Relaxed crystal structures

SnSiF6 (C2/c), relaxed in r2SCAN+rVV10:
{"group": "C2/c", "cell": {"a": 9.174, "b": 4.772, "c": 9.189, "beta": 102.98}, "sites": [["Sn", "4e", 0, 0.2276, 0.25], ["Si", "4c", 0.25, 0.25, 0], ["F", "8f", 0.091, 0.395, 0.8893], ["F", "8f", 0.1518, 0.0339, 0.5211], ["F", "8f", 0.2061, 0.3953, 0.1536]]}

Sn2(BF4)F3 (P213), relaxed in r2SCAN+rVV10:
{"group": "P2_13", "cell": {"a": 8.728}, "sites": [["Sn", "4a", 0.2728, 0.2728, 0.2728], ["Sn", "4a", 0.6824, 0.6824, 0.6824], ["B", "4a", 0.9457, 0.9457, 0.9457], ["F", "4a", 0.0374, 0.0374, 0.0374], ["F", "12b", 0.0556, 0.3272, 0.1716], ["F", "12b", 1.0043, -0.0574, 0.7957]]}

CdSnF6 (Pn-3), relaxed in r2SCAN+rVV10:
{"group": "Pn-3", "origin": 2, "cell": {"a": 7.964}, "sites": [["Sn", "4b", 0, 0, 0], ["Cd", "4c", 0.5, 0.5, 0.5], ["F", "24h", 0.234, 0.0623, -0.0503]]}

Sn2(BF4)F3 (C2/m), no spin, relaxed in r2SCAN+rVV10:
{"group": "I2/m", "cell": {"a": 14.002, "b": 5.27, "c": 8.254, "beta": 97.81}, "sites": [["Sn", "4i", 0.937, 0, 0.2677], ["Sn", "4i", 0.6959, 0, 0.9456], ["B", "4i", 0.3681, 0, 0.4881], ["F", "4i", 0.788, 0, 0.1713], ["F", "4i", 0.2661, 0, 0.4744], ["F", "4i", 0.4057, 0, 0.6556], ["F", "8j", 0.8972, 0.2809, 0.9148], ["F", "8j", 0.8969, 0.2484, 0.4516]]}

Sn2(BF4)F3 (P3m1), no spin, relaxed in r2SCAN+rVV10:
{"group": "P3m1", "cell": {"a": 5.597, "c": 6.173}, "sites": [["Sn", "1a", 0, 0, 0], ["Sn", "1b", "1/3", "2/3", 0.4376], ["B", "1c", "2/3", "1/3", 0.6689], ["F", "1c", "2/3", "1/3", 0.8954], ["F", "3d", 0.1702, 0.8298, 0.209], ["F", "3d", 0.8027, 0.1973, 0.5909]]}

BeSnF4 (Pnma), relaxed in r2SCAN+rVV10:
{"group": "Pnma", "cell": {"a": 8.587, "b": 5.422, "c": 7.025}, "sites": [["Sn", "4c", 0.2264, 0.25, 0.1688], ["Be", "4c", 0.0734, 0.25, 0.647], ["F", "4c", 0.9059, 0.25, 0.5741], ["F", "4c", 0.2016, 0.25, 0.4923], ["F", "8d", 0.1028, 0.0132, 0.7691]]}

Sn2(BF4)F3 (P21/m), no spin, relaxed in r2SCAN+rVV10:
{"group": "P2_1/m", "cell": {"a": 8.108, "b": 5.249, "c": 7.626, "beta": 111.9}, "sites": [["Sn", "2e", 0.1407, 0.25, 0.3686], ["Sn", "2e", 0.2675, 0.25, 0.9122], ["B", "2e", 0.371, 0.75, 0.2429], ["F", "2e", 0.1083, 0.25, 0.077], ["F", "2e", 0.2865, 0.75, 0.0422], ["F", "2e", 0.2375, 0.75, 0.3198], ["F", "4f", 0.4727, 0.5302, 0.2966], ["F", "4f", 0.9192, 0.5023, 0.2858]]}

KSnF3 (P213), relaxed in r2SCAN:
{"group": "P2_13", "cell": {"a": 7.54}, "sites": [["K", "4a", 0.0875, 0.0875, 0.0875], ["Sn", "4a", 0.366, 0.366, 0.366], ["F", "12b", 0.2844, 0.5999, 0.4784]]}

Sn(BF4)F (P21), relaxed in r2SCAN+rVV10:
{"group": "P2_1", "cell": {"a": 8.287, "b": 4.893, "c": 5.029, "beta": 116.81}, "sites": [["Sn", "2a", 0.2088, 0.009, 0.17], ["B", "2a", 0.3067, 0.4452, 0.7985], ["F", "2a", 0.0641, 0.3908, 1.115], ["F", "2a", 0.186, 0.2117, 0.7351], ["F", "2a", 0.2021, 0.6811, 0.7427], ["F", "2a", 0.4293, 0.4265, 1.097], ["F", "2a", 0.389, 0.4296, 0.6141]]}

CdSnF6 (P21/c), no spin, relaxed in r2SCAN+rVV10:
{"group": "P2_1/n", "cell": {"a": 5.246, "b": 5.768, "c": 7.843, "beta": 90.68}, "sites": [["Sn", "2a", 0, 0, 0], ["Cd", "2d", 0, 0, 0.5], ["F", "4e", 0.1356, 0.0404, 0.2338], ["F", "4e", 0.155, 0.297, 0.9333], ["F", "4e", 0.6887, 0.1678, 0.0648]]}

CdSnF6 (P42/n), relaxed in r2SCAN+rVV10:
{"group": "P4_2/n", "origin": 2, "cell": {"a": 7.923, "c": 7.883}, "sites": [["Sn", "4c", 0, 0, 0], ["Cd", "4d", 0, 0, 0.5], ["F", "8g", 0.2331, 0.0506, 0.0721], ["F", "8g", -0.0661, 0.2341, 0.0506], ["F", "8g", -0.0578, -0.0653, 0.2338]]}
